Relaxed surfaces of SrGdFO2 (Pnma)

Miller indices refer to the conventional cell with roughly a = 6.2 Å, b = 8.7 Å, c = 6.0 Å. A slab's termination, or an adsorbate's site, needn't be the most stable one. Unless it was free, the lattice is the bulk crystal's, which may come from another functional.

A (121) slab (16 F, 16 Gd, 32 O and 16 Sr atoms), relaxed in r2SCAN with the first 32 atoms held:
80
Lattice="8.6085 0 0 -0.1435 12.3436 0 0 0 27.201" pbc="T T F"
O 6.529 3.03 11.442
Sr 6.616 0.509 11.797
O 6.456 8.888 11.765
Sr 6.856 6.467 12.017
Sr 1.896 0.214 12.1
Gd 0.072 3.341 12.058
Gd 4.376 3.341 12.058
Gd 0 9.512 12.058
Gd 4.304 9.512 12.058
Sr 2.136 6.172 12.32
O 2.153 10.137 12.351
O 2.223 3.651 12.675
F 4.738 5.486 13.025
O 8.491 1.37 13.149
O 0.261 7.548 13.143
F 5.101 11.359 13.332
F 7.883 4.664 13.869
O 4.637 2.311 14.052
O 4.115 8.476 14.058
F 8.247 10.538 14.176
O 2.296 0.029 14.526
O 2.223 5.887 14.85
Sr 2.24 9.852 14.881
Gd 0.144 0.34 15.143
Gd 4.448 0.34 15.143
Sr 2.624 3.466 15.102
Gd 0.072 6.511 15.143
Gd 4.376 6.511 15.143
Sr 6.128 9.557 15.184
Sr 6.512 3.171 15.404
O 6.529 7.136 15.436
O 6.599 0.65 15.759
F 8.096 10.409 8.041
O 4.173 2.327 8.174
F 8.382 4.069 8.24
O 4.278 8.523 8.212
O 2.138 5.955 8.381
O 2.091 12.041 8.81
Gd 4.363 0.36 8.944
Sr 2.327 3.555 8.862
Gd 4.201 6.533 8.948
Gd 0.058 0.013 9.011
Gd 0.069 6.188 9.03
Sr 6.162 3.306 9.059
Sr 2.464 9.673 9.106
O 6.612 0.839 9.238
Sr 6.293 9.256 9.22
O 6.499 6.634 9.348
F 0.439 8.369 9.997
O 4.126 4.564 10.193
O 4.517 10.739 10.193
F 0.855 1.999 10.271
F 3.474 7.679 10.859
O 8.361 11.479 10.95
O 0.241 5.339 10.974
F 4.015 1.233 11.104
F 0.504 2.447 16.097
O 4.135 10.685 16.227
O 4.623 4.545 16.251
F 0.902 8.344 16.342
F 3.664 1.682 16.93
O 8.468 5.284 17.008
O 0.25 11.46 17.008
F 3.937 7.655 17.204
O 6.486 9.39 17.853
O 6.516 2.841 17.963
Sr 6.692 6.768 17.981
Sr 6.966 0.374 18.142
Sr 1.912 6.351 18.095
Gd 4.462 3.667 18.19
Gd 4.307 9.836 18.171
Sr 2.193 0.126 18.339
Gd 0.157 3.32 18.257
Gd 0.175 9.491 18.254
O 2.285 3.983 18.391
O 2.238 10.069 18.82
O 0.347 1.353 19.027
O 0.099 7.501 18.989
F 4.602 11.955 18.961
F 4.888 5.614 19.16

A (101) slab (12 F, 12 Gd, 24 O and 12 Sr atoms), relaxed in r2SCAN with the first 20 atoms held:
60
Lattice="8.6085 0 0 0 8.8475 0 0 0 27.3273" pbc="T T F"
Sr 2.383 6.636 12.004
Sr 7 2.212 12.311
O 0.405 0.652 12.364
O 0.405 3.772 12.364
O 4.258 5.076 12.373
Sr 6.272 6.636 12.426
O 4.258 8.195 12.373
Sr 2.28 2.212 12.734
F 4.881 2.212 13.717
F 1.012 6.636 14.145
O 6.672 5.076 14.295
O 6.672 8.195 14.295
Gd 0.215 0 14.52
Gd 4.52 0 14.52
Gd 0.215 4.424 14.52
Gd 4.52 4.424 14.52
O 2.367 0.652 14.746
O 2.367 3.772 14.746
F 8.027 2.212 14.896
F 4.158 6.636 15.324
Sr 6.711 6.109 7.88
O 4.815 4.159 8.043
O 8.569 4.751 8.022
Sr 2.844 2.702 8.131
Sr 1.718 6.548 8.141
O 4.425 1.016 8.172
O 8.332 7.825 8.213
Sr 6.473 2.283 8.4
F 0.639 2.112 9.369
O 2.347 4.9 9.86
F 5.325 6.689 9.874
O 2.281 8.055 9.967
Gd 4.412 0.047 10.146
Gd 0.203 4.312 10.211
Gd 0.101 8.791 10.158
Gd 4.527 4.495 10.26
O 6.582 0.719 10.389
O 6.637 3.778 10.415
F 3.661 2.292 10.619
F 8.425 6.545 11.028
Sr 6.728 6.639 16.33
O 4.803 0.651 16.667
Sr 2.709 2.207 16.716
O 4.801 3.774 16.658
O 0.035 5.114 16.676
O 0.031 8.162 16.684
Sr 2.138 6.643 16.825
Sr 6.698 2.211 17.094
F 0.529 2.215 18.036
F 4.976 6.639 18.187
O 2.436 4.734 18.397
O 2.434 8.552 18.399
Gd 4.611 0.033 18.693
Gd 4.61 4.396 18.686
Gd 0.241 4.509 18.711
Gd 0.239 8.767 18.717
O 6.749 0.487 18.877
O 6.749 3.949 18.866
F 4.036 2.216 19.114
F 0.058 6.637 19.456

A (111) slab (12 F, 12 Gd, 24 O and 12 Sr atoms), relaxed in r2SCAN with the first 22 atoms held:
60
Lattice="8.6085 0 0 4.2325 9.8386 0 0 0 27.3592" pbc="T T F"
O 8.87 7.603 11.57
F 9.477 4.249 11.919
Sr 6.856 9.029 12.205
Sr 10.745 8.844 12.585
O 6.529 5.586 12.736
O 4.637 0.57 12.935
F 4.014 3.733 12.979
Gd 4.376 6.074 13.224
Gd 8.68 6.074 13.224
O 8.491 1.739 13.513
F 4.738 8.414 13.469
O 10.832 6.561 13.712
Sr 6.616 3.303 13.863
Sr 1.896 3.118 14.243
F 7.883 7.899 14.529
O 8.491 4.544 14.878
O 10.832 9.367 15.077
Gd 0.144 0.213 15.159
Gd 4.448 0.213 15.159
O 2.296 0.898 15.241
O 4.637 5.721 15.44
F 5.245 2.366 15.789
O 12.801 9.829 8.055
Sr 7.068 1.61 8.609
Sr 2.043 0.962 8.729
O 10.708 7.248 8.874
O 9.078 2.711 9.23
F 8.145 5.67 9.256
Gd 4.118 8.08 9.331
F 4.817 0.402 9.442
Gd 8.669 7.823 9.46
O 4.112 3.537 9.595
O 6.462 8.368 9.598
Sr 2.131 4.91 9.75
Sr 6.05 5.019 10.362
F 12.106 9.796 10.78
O 4.121 6.45 10.983
O 2.247 1.307 11.184
Gd 4.382 2.084 11.203
O 6.564 2.692 11.189
Gd 8.759 2.123 11.333
Sr 11.243 7.093 16.084
Sr 6.39 6.945 16.504
F 8.187 1.979 16.596
O 2.223 3.717 16.746
O 4.554 8.576 16.864
Gd 8.666 4.201 16.962
Gd 4.44 4.183 17.323
O 8.612 9.532 17.344
F 9.067 6.5 17.366
O 6.642 4.73 17.527
Sr 2.463 1.278 17.858
Sr 6.318 1.203 18.133
F 3.867 6.251 18.341
O 4.392 2.453 18.569
Gd 8.729 8.155 18.904
F 8.846 0.903 19.025
Gd 4.365 8.46 18.995
O 6.576 8.378 19.139
O 10.754 8.854 19.28

A (120) slab (12 F, 12 Gd, 24 O and 12 Sr atoms), relaxed in r2SCAN with the first 20 atoms held:
60
Lattice="6.0362 0 0 0 15.1315 0 0 0 25.2925" pbc="T T F"
O 4.688 5.618 11.289
O 1.67 13.439 11.473
Sr 5.74 3.411 11.621
F 3.844 10.907 11.571
Gd 0 7.372 11.749
Gd 0 14.937 11.749
F 2.192 3.836 11.928
Sr 0.296 11.332 11.877
O 4.366 1.304 12.025
O 1.348 9.126 12.209
O 4.366 8.107 13.083
O 1.348 0.797 13.267
Sr 3.315 5.901 13.415
F 5.21 13.397 13.365
Gd 3.018 2.296 13.543
Gd 3.018 9.861 13.543
F 0.826 6.326 13.722
Sr 2.722 13.822 13.672
O 4.688 3.794 13.819
O 1.67 11.615 14.004
O 4.962 0.69 7.811
O 1.233 8.447 7.913
Sr 5.763 13.701 8.159
Gd 5.955 2.485 8.26
F 3.972 6.234 8.303
Sr 0.325 6.344 8.349
Gd 5.98 10.041 8.343
O 4.446 11.639 8.323
O 1.343 4.162 8.53
F 2.098 14.072 8.543
O 4.408 3.109 9.518
O 1.328 10.949 9.64
Sr 3.339 0.844 9.772
Gd 3.042 4.901 9.85
F 5.119 8.614 9.903
Gd 3.028 12.456 9.897
Sr 2.643 8.728 9.965
F 0.856 1.425 10.112
O 4.682 13.927 10.267
O 1.63 6.586 10.41
O 4.649 10.647 14.883
O 1.664 3.306 15.026
F 3.874 0.677 15.18
Sr 5.661 8.505 15.327
Gd 0.01 4.777 15.396
F 2.101 8.619 15.39
Gd 0.024 12.333 15.443
Sr 0.321 1.258 15.521
O 4.346 6.285 15.652
O 1.39 14.124 15.774
F 5.116 3.162 16.749
O 4.361 13.072 16.763
Sr 3.343 10.889 16.944
O 1.428 5.594 16.97
Gd 2.962 7.192 16.95
F 0.954 11 16.99
Gd 2.937 14.749 17.032
Sr 2.745 3.533 17.133
O 4.251 8.786 17.38
O 1.944 1.412 17.481
